Relaxed crystal structures

Y (P63/mmc), relaxed in PBE:
{"group": "P6_3/mmc", "cell": {"a": 3.657, "c": 5.676}, "sites": [["Y", "2c", "1/3", "2/3", 0.25]]}

YS (Fm-3m), relaxed in PBE:
{"group": "Fm-3m", "cell": {"a": 5.529}, "sites": [["Y", "4a", 0, 0, 0], ["S", "4b", 0.5, 0.5, 0.5]]}

Y4Sb3 (I-43d), relaxed in PBE:
{"group": "I-43d", "cell": {"a": 9.207}, "sites": [["Y", "16c", 0.072, 0.072, 0.072], ["Sb", "12a", 0.375, 0, 0.25]]}

LaY (P63/mmc), relaxed in PBE:
{"group": "P6_3/mmc", "cell": {"a": 3.68, "c": 11.745}, "sites": [["La", "2a", 0, 0, 0], ["Y", "2c", "1/3", "2/3", 0.25]]}

BaLa4Y5 (P-6m2), relaxed in PBE:
{"group": "P-6m2", "cell": {"a": 3.714, "c": 30.16}, "sites": [["Ba", "1a", 0, 0, 0], ["La", "2h", "1/3", "2/3", 0.1156], ["Y", "2i", "2/3", "1/3", 0.211], ["La", "2h", "1/3", "2/3", 0.309], ["Y", "2g", 0, 0, 0.4061], ["Y", "1d", "1/3", "2/3", 0.5]]}

BaLa4Y5 (P63/mmc), no spin, relaxed in PBE:
{"group": "P6_3/mmc", "cell": {"a": 3.715, "c": 60.309}, "sites": [["Ba", "2a", 0, 0, 0], ["La", "4f", "1/3", "2/3", 0.0578], ["Y", "4f", "2/3", "1/3", 0.1058], ["Y", "4f", "1/3", "2/3", 0.1526], ["La", "4f", "2/3", "1/3", 0.2015], ["Y", "2b", 0, 0, 0.25]]}

SrLa4Y5 (P-6m2), relaxed in PBE:
{"group": "P-6m2", "cell": {"a": 3.713, "c": 30.042}, "sites": [["Sr", "1a", 0, 0, 0], ["La", "2h", "1/3", "2/3", 0.1135], ["Y", "2i", "2/3", "1/3", 0.2103], ["Y", "2h", "1/3", "2/3", 0.3044], ["La", "2i", "2/3", "1/3", 0.4024], ["Y", "1b", 0, 0, 0.5]]}

Y5Si3H (P63/mcm), no spin, relaxed in PBE:
{"group": "P6_3/mcm", "cell": {"a": 8.465, "c": 6.257}, "sites": [["Y", "4d", "1/3", "2/3", 0], ["Y", "6g", 0.2503, 0, 0.25], ["Si", "6g", 0.6111, 0, 0.25], ["H", "2b", 0, 0, 0]]}

BaLa4Y5 (P-3m1), relaxed in PBE:
{"group": "P-3m1", "cell": {"a": 3.716, "c": 60.163}, "sites": [["Ba", "2d", "1/3", "2/3", 0.0313], ["La", "2d", "2/3", "1/3", 0.0886], ["Y", "2c", 0, 0, 0.1366], ["La", "2d", "2/3", "1/3", 0.1857], ["Y", "2d", "1/3", "2/3", 0.2345], ["Y", "2d", "2/3", "1/3", 0.2812], ["La", "2d", "1/3", "2/3", 0.3302], ["Y", "2c", 0, 0, 0.3789], ["La", "2d", "1/3", "2/3", 0.4276], ["Y", "2d", "2/3", "1/3", 0.4767]]}
